Relaxed crystal structures

BeMoO4 (F-43m), relaxed in HSE06:
{"group": "F-43m", "cell": {"a": 7.762}, "sites": [["Be", "4a", 0, 0, 0], ["Mo", "4c", 0.25, 0.25, 0.25], ["O", "16e", 0.1203, 0.1203, 0.1203]]}

BeTeO4 (I-4), relaxed in HSE06:
{"group": "I-4", "cell": {"a": 4.982, "c": 7.435}, "sites": [["Te", "2a", 0, 0, 0], ["Be", "2c", 0, 0.5, 0.25], ["O", "8g", 0.1448, 0.2659, 0.1331]]}

MgMoO4 (P-1), relaxed in HSE06:
{"group": "P-1", "cell": {"a": 4.696, "b": 5.699, "c": 4.887, "alpha": 88.65, "beta": 90.37, "gamma": 87.93}, "sites": [["Mg", "2i", 0.4956, 0.6785, 0.2429], ["Mo", "2i", 0.0199, 0.1883, 0.253], ["O", "2i", 0.21, 0.8921, 0.4359], ["O", "2i", 0.7811, 0.8916, 0.0517], ["O", "2i", 0.256, 0.3782, 0.404], ["O", "2i", 0.7456, 0.373, 0.1037]]}

MgMnMo3O8 (P63mc), relaxed in HSE06:
{"group": "P6_3mc", "cell": {"a": 5.749, "c": 10.157}, "sites": [["Mg", "2b", "1/3", "2/3", 0.949], ["Mn", "2b", "1/3", "2/3", 0.5145], ["Mo", "6c", 0.145, 0.855, 0.2512], ["O", "2a", 0, 0, 0.3897], ["O", "2b", "1/3", "2/3", 0.1458], ["O", "6c", 0.4899, 0.5101, 0.3614], ["O", "6c", 0.1634, 0.8366, 0.6367]]}

Mg2Mn2Al4Mo3O16 (P63mc), relaxed in HSE06:
{"group": "P6_3mc", "cell": {"a": 5.717, "c": 19.778}, "sites": [["Mo", "6c", 0.4791, 0.5209, 0], ["O", "2b", "1/3", "2/3", 0.0735], ["O", "6c", 0.8231, 0.1769, 0.0559], ["Mn", "2a", 0, 0, 0.1127], ["Mn", "2b", "1/3", "2/3", 0.6366], ["Mg", "2b", "1/3", "2/3", 0.1764], ["O", "6c", 0.5127, 0.4873, 0.2071], ["O", "2a", 0, 0, 0.2149], ["Al", "6c", 0.8275, 0.1725, 0.263], ["O", "6c", 0.1613, 0.8387, 0.3174], ["O", "2b", "1/3", "2/3", 0.8094], ["Al", "2b", "1/3", "2/3", 0.3455], ["Mg", "2a", 0, 0, 0.3832], ["O", "6c", 0.8316, 0.1684, 0.4427], ["O", "2b", "1/3", "2/3", 0.4409]]}

MgBeMn2Al4Mo3O16 (P3m1), relaxed in HSE06:
{"group": "P3m1", "cell": {"a": 5.693, "c": 9.71}, "sites": [["Mo", "3d", 0.48, 0.52, 0], ["O", "1b", "1/3", "2/3", 0.1502], ["O", "3d", 0.8212, 0.1788, 0.1123], ["Mn", "1a", 0, 0, 0.2189], ["Mn", "1c", "2/3", "1/3", 0.2993], ["Be", "1b", "1/3", "2/3", 0.3203], ["O", "3d", 0.4801, 0.5199, 0.3938], ["O", "1a", 0, 0, 0.4239], ["Al", "3d", 0.1706, 0.8294, 0.5171], ["O", "3d", 0.8379, 0.1621, 0.6257], ["O", "1b", "1/3", "2/3", 0.6088], ["Al", "1c", "2/3", "1/3", 0.6852], ["Mg", "1a", 0, 0, 0.7633], ["O", "3d", 0.1686, 0.8314, 0.882], ["O", "1c", "2/3", "1/3", 0.8776]]}

MgBeMn2Ga4Mo3O16 (P3m1), relaxed in HSE06:
{"group": "P3m1", "cell": {"a": 5.793, "c": 9.824}, "sites": [["Mo", "3d", 0.4791, 0.5209, 0], ["O", "1b", "1/3", "2/3", 0.1469], ["O", "3d", 0.8204, 0.1796, 0.1087], ["Mn", "1a", 0, 0, 0.2098], ["Mn", "1c", "2/3", "1/3", 0.2933], ["Be", "1b", "1/3", "2/3", 0.3144], ["O", "3d", 0.4805, 0.5195, 0.3833], ["O", "1a", 0, 0, 0.4145], ["Ga", "3d", 0.1699, 0.8301, 0.5133], ["O", "3d", 0.8411, 0.1589, 0.629], ["O", "1b", "1/3", "2/3", 0.6103], ["Ga", "1c", "2/3", "1/3", 0.6885], ["Mg", "1a", 0, 0, 0.7666], ["O", "3d", 0.1699, 0.8301, 0.8839], ["O", "1c", "2/3", "1/3", 0.885]]}

ZnBeMn2Ga4Mo3O16 (P3m1), relaxed in HSE06:
{"group": "P3m1", "cell": {"a": 5.808, "c": 9.833}, "sites": [["Mo", "3d", 0.4787, 0.5213, 0], ["O", "1b", "1/3", "2/3", 0.1452], ["O", "3d", 0.823, 0.177, 0.1075], ["Zn", "1a", 0, 0, 0.2037], ["Mn", "1c", "2/3", "1/3", 0.291], ["Be", "1b", "1/3", "2/3", 0.3096], ["O", "3d", 0.4801, 0.5199, 0.3773], ["O", "1a", 0, 0, 0.4022], ["Ga", "3d", 0.1701, 0.8299, 0.5047], ["O", "3d", 0.8393, 0.1607, 0.6181], ["O", "1b", "1/3", "2/3", 0.6032], ["Ga", "1c", "2/3", "1/3", 0.6827], ["Mn", "1a", 0, 0, 0.7653], ["O", "3d", 0.1737, 0.8263, 0.8824], ["O", "1c", "2/3", "1/3", 0.8818]]}

MgBeMn2Ga3AlMo3O16 (P3m1), relaxed in HSE06:
{"group": "P3m1", "cell": {"a": 5.775, "c": 9.773}, "sites": [["Mo", "3d", 0.4793, 0.5207, 0], ["O", "1b", "1/3", "2/3", 0.1478], ["O", "3d", 0.8206, 0.1794, 0.1096], ["Mn", "1a", 0, 0, 0.2126], ["Mn", "1c", "2/3", "1/3", 0.2954], ["Be", "1b", "1/3", "2/3", 0.3163], ["O", "3d", 0.4805, 0.5195, 0.3857], ["O", "1a", 0, 0, 0.4188], ["Ga", "3d", 0.17, 0.83, 0.5171], ["O", "3d", 0.836, 0.164, 0.6329], ["O", "1b", "1/3", "2/3", 0.6147], ["Al", "1c", "2/3", "1/3", 0.6907], ["Mg", "1a", 0, 0, 0.7671], ["O", "3d", 0.1696, 0.8304, 0.8837], ["O", "1c", "2/3", "1/3", 0.8807]]}

MgBeMn2Ga4Mo3O16 (P63mc), relaxed in HSE06:
{"group": "P6_3mc", "cell": {"a": 5.748, "c": 20.006}, "sites": [["Mo", "6c", 0.4781, 0.5219, 0], ["O", "2b", "1/3", "2/3", 0.0717], ["O", "6c", 0.822, 0.178, 0.0548], ["Mn", "2a", 0, 0, 0.1071], ["Mn", "2b", "1/3", "2/3", 0.633], ["Be", "2b", "1/3", "2/3", 0.1885], ["O", "6c", 0.4943, 0.5057, 0.1992], ["O", "2a", 0, 0, 0.2086], ["Ga", "6c", 0.8317, 0.1683, 0.2581], ["O", "6c", 0.1577, 0.8423, 0.3175], ["O", "2b", "1/3", "2/3", 0.8028], ["Ga", "2b", "1/3", "2/3", 0.3471], ["Mg", "2a", 0, 0, 0.3843], ["O", "6c", 0.8313, 0.1687, 0.443], ["O", "2b", "1/3", "2/3", 0.4437]]}

Mg3BeGa4Mo3O16 (P63mc), no spin, relaxed in HSE06:
{"group": "P6_3mc", "cell": {"a": 5.733, "c": 19.563}, "sites": [["Mo", "6c", 0.4785, 0.5215, 0], ["O", "2b", "1/3", "2/3", 0.0738], ["O", "6c", 0.8215, 0.1785, 0.0566], ["Mg", "2a", 0, 0, 0.1021], ["Mg", "2b", "1/3", "2/3", 0.6295], ["Be", "2b", "1/3", "2/3", 0.176], ["O", "6c", 0.4967, 0.5033, 0.1914], ["O", "2a", 0, 0, 0.2018], ["Ga", "6c", 0.8314, 0.1686, 0.252], ["O", "6c", 0.1576, 0.8424, 0.3132], ["O", "2b", "1/3", "2/3", 0.7988], ["Ga", "2b", "1/3", "2/3", 0.3425], ["Mg", "2a", 0, 0, 0.3807], ["O", "6c", 0.8318, 0.1682, 0.4419], ["O", "2b", "1/3", "2/3", 0.4424]]}
